Relaxed crystal structures

PrAuAl (Pnma), relaxed in r2SCAN:
{"group": "Pnma", "cell": {"a": 7.58, "b": 4.596, "c": 7.782}, "sites": [["Pr", "4c", 0.0105, 0.25, 0.1941], ["Au", "4c", 0.3011, 0.25, 0.9089], ["Al", "4c", 0.1731, 0.25, 0.582]]}

PrCu2Al3 (P6/mmm), relaxed in r2SCAN:
{"group": "P6/mmm", "cell": {"a": 5.42, "c": 4.068}, "sites": [["Pr", "1a", 0, 0, 0], ["Cu", "2c", "1/3", "2/3", 0], ["Al", "3g", 0.5, 0, 0.5]]}

PrCu2Al3 (P6/mmm), relaxed in PBEsol:
{"group": "P6/mmm", "cell": {"a": 5.397, "c": 4.039}, "sites": [["Pr", "1a", 0, 0, 0], ["Cu", "2c", "1/3", "2/3", 0], ["Al", "3g", 0.5, 0, 0.5]]}

PrCuAl (P-62m), relaxed in r2SCAN:
{"group": "P-62m", "cell": {"a": 7.253, "c": 4.118}, "sites": [["Pr", "3g", 0.5815, 0, 0.5], ["Al", "3f", 0.2244, 0, 0], ["Cu", "2c", "1/3", "2/3", 0], ["Cu", "1b", 0, 0, 0.5]]}

PrCu2Ga3 (P6/mmm), relaxed in r2SCAN:
{"group": "P6/mmm", "cell": {"a": 5.377, "c": 4.06}, "sites": [["Pr", "1a", 0, 0, 0], ["Cu", "2c", "1/3", "2/3", 0], ["Ga", "3g", 0.5, 0, 0.5]]}

PrNiZnAl3 (P-6m2), relaxed in r2SCAN:
{"group": "P-6m2", "cell": {"a": 5.426, "c": 4.087}, "sites": [["Pr", "1a", 0, 0, 0], ["Ni", "1c", "1/3", "2/3", 0], ["Zn", "1e", "2/3", "1/3", 0], ["Al", "3k", 0.4955, 0.5045, 0.5]]}

PrAg2Al3 (P6/mmm), relaxed in PBEsol:
{"group": "P6/mmm", "cell": {"a": 5.532, "c": 4.319}, "sites": [["Pr", "1a", 0, 0, 0], ["Ag", "2c", "1/3", "2/3", 0], ["Al", "3g", 0.5, 0, 0.5]]}

Pr4Zn3Si5 (P-6m2), relaxed in r2SCAN:
{"group": "P-6m2", "cell": {"a": 8.251, "c": 4.339}, "sites": [["Pr", "1a", 0, 0, 0], ["Pr", "3j", 0.4969, 0.5031, 0], ["Si", "1d", "1/3", "2/3", 0.5], ["Si", "1f", "2/3", "1/3", 0.5], ["Si", "3k", 0.1659, 0.8341, 0.5], ["Zn", "3k", 0.8311, 0.1689, 0.5]]}

PrAu2Al3 (P6/mmm), relaxed in r2SCAN:
{"group": "P6/mmm", "cell": {"a": 5.61, "c": 4.259}, "sites": [["Pr", "1a", 0, 0, 0], ["Au", "2c", "1/3", "2/3", 0], ["Al", "3g", 0.5, 0, 0.5]]}

PrNi2AlSi2 (Cmmm), relaxed in r2SCAN:
{"group": "Cmmm", "cell": {"a": 5.21, "b": 9.133, "c": 3.833}, "sites": [["Pr", "2a", 0, 0, 0], ["Ni", "4i", 0, 0.324, 0], ["Al", "2c", 0.5, 0, 0.5], ["Si", "4f", 0.25, 0.25, 0.5]]}

PrNi2AlSi2 (Cmmm), relaxed in PBEsol:
{"group": "Cmmm", "cell": {"a": 5.186, "b": 9.112, "c": 3.808}, "sites": [["Pr", "2a", 0, 0, 0], ["Ni", "4i", 0, 0.3236, 0], ["Al", "2c", 0.5, 0, 0.5], ["Si", "4f", 0.25, 0.25, 0.5]]}

LiPrZn2Al2 (Cmmm), relaxed in r2SCAN:
{"group": "Cmmm", "cell": {"a": 5.575, "b": 9.447, "c": 4.193}, "sites": [["Pr", "2a", 0, 0, 0], ["Zn", "4i", 0, 0.348, 0], ["Li", "2c", 0.5, 0, 0.5], ["Al", "4f", 0.25, 0.25, 0.5]]}
